Relaxed structures: P63mc MgTe(10-10) on Immm CsS(010)

4 cells of MgTe(10-10) on 3 of CsS(010), with [1-21-3] along [001]; the film is strained by +3.5% and −2.4% in the plane and −0.2% along its normal. The learned potential PET-MAD placed the film on the substrate, for up to three pairs of terminations. DFT then relaxed up to 6 Å on each side of the interface, with the rest of the substrate held and the rest of the film rigid, and the same atoms of each slab alone.

The interface (30 Cs, 40 Mg, 30 S and 40 Te atoms), relaxed in r2SCAN+rVV10:
140
Lattice="0 8.8855 0 -15.3953 0 0 0 0 50.4" pbc="T T F"
S -12.821 4.446 7.215
S -7.69 4.446 7.215
S -2.558 4.446 7.215
Cs -15.386 2.439 8.145
Cs -10.254 2.439 8.145
Cs -5.122 2.439 8.145
Cs -15.387 6.444 8.152
Cs -10.256 6.444 8.152
Cs -5.124 6.444 8.152
S -12.824 4.436 9.335
S -7.692 4.436 9.335
S -2.561 4.436 9.335
S -10.262 8.881 10.727
S -5.131 8.881 10.727
S 0.001 8.881 10.727
Cs -12.827 2.075 11.835
Cs -7.696 2.075 11.835
Cs -2.564 2.075 11.835
Cs -12.824 6.81 11.839
Cs -7.692 6.81 11.839
Cs -2.56 6.81 11.839
S -10.264 0 12.844
S -5.132 0 12.844
S 0 0 12.844
S -12.829 4.443 14.404
S -7.698 4.443 14.404
S -2.566 4.443 14.404
Cs -10.264 2.35 15.457
Cs -5.132 2.35 15.457
Cs 0 2.35 15.457
Cs -10.264 6.535 15.457
Cs -5.132 6.535 15.457
Cs 0 6.535 15.457
S -12.829 4.443 16.509
S -7.698 4.443 16.509
S -2.566 4.443 16.509
S -10.264 0 18.07
S -5.132 0 18.07
S 0 0 18.07
Cs -12.844 2.034 19.145
Cs -7.772 2.078 19.067
Cs -2.47 2.131 19.118
Cs -12.796 6.743 19.098
Cs -2.619 6.804 19.122
Cs -7.639 6.882 19.362
S -10.284 0.025 20.178
S -5.11 0.26 20.16
S -15.389 8.742 20.173
S -2.326 4.38 21.707
S -12.64 3.773 21.956
S -7.634 5.923 22.706
Cs -15.018 6.241 22.692
Cs -5.221 3.067 22.797
Cs -10.995 6.927 22.833
Cs -0.248 1.926 22.889
Cs -4.25 7.721 23.027
Cs -9.727 3.03 23.563
S -2.515 5.011 23.721
S -13.101 3.796 24.026
S -7.297 7.24 24.336
Te -2.995 1.427 25.658
Te -14.378 8.399 25.7
Mg -13.089 2.038 25.888
Mg -1.846 3.949 25.894
Te -6.838 3.593 26.014
Te -10.634 5.808 26.21
Mg -5.901 6.151 26.189
Mg -8.977 7.95 26.208
Te -10.579 1.382 27.024
Te -3.135 6.12 27.078
Mg -1.45 8.493 27.094
Te -14.692 3.938 27.19
Mg -13.136 6.369 27.214
Mg -5.17 1.881 27.337
Mg -9.18 3.831 27.43
Te -6.67 8.405 27.579
Te -1.027 0.443 29.765
Mg -11.141 0.696 29.777
Mg -15.012 2.915 29.812
Mg -3.404 5.228 29.769
Te -4.791 2.778 29.926
Te -8.708 4.893 29.937
Te -12.571 7.154 29.855
Mg -7.321 7.31 30.005
Te -8.705 0.479 31.182
Mg -3.444 0.707 31.19
Te -12.554 2.701 31.182
Mg -7.293 2.928 31.19
Te -1.007 4.922 31.182
Mg -11.142 5.149 31.19
Te -4.856 7.144 31.182
Mg -14.991 7.371 31.19
Te -2.934 1.591 33.791
Mg -13.064 1.815 33.783
Te -6.783 3.812 33.791
Mg -1.518 4.037 33.783
Te -10.632 6.033 33.791
Mg -5.367 6.258 33.783
Te -14.48 8.255 33.791
Mg -9.215 8.48 33.783
Te -10.629 1.59 35.118
Mg -5.369 1.817 35.126
Te -14.478 3.811 35.118
Mg -9.217 4.039 35.126
Te -2.932 6.033 35.118
Mg -13.066 6.26 35.126
Te -6.781 8.254 35.118
Mg -1.52 8.481 35.126
Te -1.01 0.48 37.727
Mg -11.14 0.705 37.719
Te -4.858 2.701 37.727
Mg -14.989 2.926 37.719
Te -8.707 4.923 37.727
Mg -3.442 5.148 37.719
Te -12.556 7.144 37.727
Mg -7.291 7.369 37.719
Mg -3.469 0.665 38.999
Mg -7.318 2.886 38.999
Mg -11.167 5.108 38.999
Mg -15.015 7.329 38.999
Te -8.726 0.445 39.089
Te -12.574 2.667 39.089
Te -1.028 4.888 39.089
Te -4.877 7.109 39.089
Te -2.984 1.5 41.641
Te -6.833 3.721 41.641
Te -10.682 5.942 41.641
Te -14.531 8.164 41.641
Mg -13.079 1.804 41.762
Mg -1.532 4.025 41.762
Mg -5.381 6.246 41.762
Mg -9.23 8.468 41.762
Mg -5.65 1.326 42.318
Mg -9.499 3.547 42.318
Mg -13.348 5.768 42.318
Mg -1.801 7.99 42.318
Te -10.764 1.367 43.196
Te -14.613 3.589 43.196
Te -3.067 5.81 43.196
Te -6.915 8.031 43.196

The strained slab of P63mc MgTe(10-10) alone (40 Mg and 40 Te atoms), relaxed in r2SCAN+rVV10:
80
Lattice="0 8.8855 0 -15.3953 0 0 0 0 30.72" pbc="T T F"
Te -3.065 1.362 6.617
Te -6.913 3.583 6.62
Te -10.764 5.805 6.622
Te -14.612 8.027 6.618
Mg -13.346 1.321 7.497
Mg -1.8 3.541 7.498
Mg -5.649 5.762 7.499
Mg -9.498 7.983 7.496
Mg -5.379 1.797 8.052
Mg -9.231 4.018 8.052
Mg -13.079 6.241 8.053
Mg -1.532 8.462 8.052
Te -10.68 1.492 8.173
Te -14.53 3.715 8.175
Te -2.984 5.937 8.175
Te -6.832 8.159 8.175
Te -1.03 0.441 10.728
Te -4.879 2.662 10.727
Te -8.728 4.883 10.727
Te -12.577 7.104 10.728
Mg -11.166 0.657 10.815
Mg -15.015 2.879 10.815
Mg -3.468 5.1 10.816
Mg -7.317 7.322 10.815
Te -8.706 0.474 12.089
Mg -3.445 0.701 12.096
Te -12.554 2.695 12.089
Mg -7.293 2.923 12.096
Te -1.008 4.917 12.089
Mg -11.142 5.144 12.096
Te -4.857 7.138 12.089
Mg -14.991 7.365 12.096
Te -2.934 1.585 14.698
Mg -13.065 1.81 14.69
Te -6.783 3.807 14.698
Mg -1.518 4.032 14.69
Te -10.632 6.028 14.698
Mg -5.367 6.253 14.69
Te -14.481 8.249 14.698
Mg -9.216 8.474 14.69
Te -10.63 1.585 16.025
Mg -5.369 1.812 16.032
Te -14.479 3.806 16.025
Mg -9.218 4.033 16.032
Te -2.932 6.027 16.025
Mg -13.067 6.255 16.032
Te -6.781 8.249 16.025
Mg -1.52 8.476 16.032
Te -1.01 0.475 18.634
Mg -11.14 0.699 18.626
Te -4.859 2.696 18.634
Mg -14.989 2.921 18.626
Te -8.708 4.917 18.634
Mg -3.443 5.142 18.626
Te -12.556 7.139 18.634
Mg -7.292 7.364 18.626
Mg -3.47 0.66 19.906
Mg -7.318 2.881 19.906
Mg -11.167 5.103 19.906
Mg -15.016 7.324 19.906
Te -8.726 0.44 19.996
Te -12.575 2.661 19.996
Te -1.028 4.883 19.996
Te -4.877 7.104 19.996
Te -2.985 1.494 22.548
Te -6.834 3.716 22.548
Te -10.683 5.937 22.548
Te -14.531 8.158 22.548
Mg -13.079 1.798 22.669
Mg -1.533 4.02 22.669
Mg -5.381 6.241 22.669
Mg -9.23 8.462 22.669
Mg -5.651 1.32 23.225
Mg -9.5 3.542 23.225
Mg -13.348 5.763 23.225
Mg -1.802 7.984 23.225
Te -10.765 1.362 24.103
Te -14.614 3.583 24.103
Te -3.067 5.805 24.103
Te -6.916 8.026 24.103
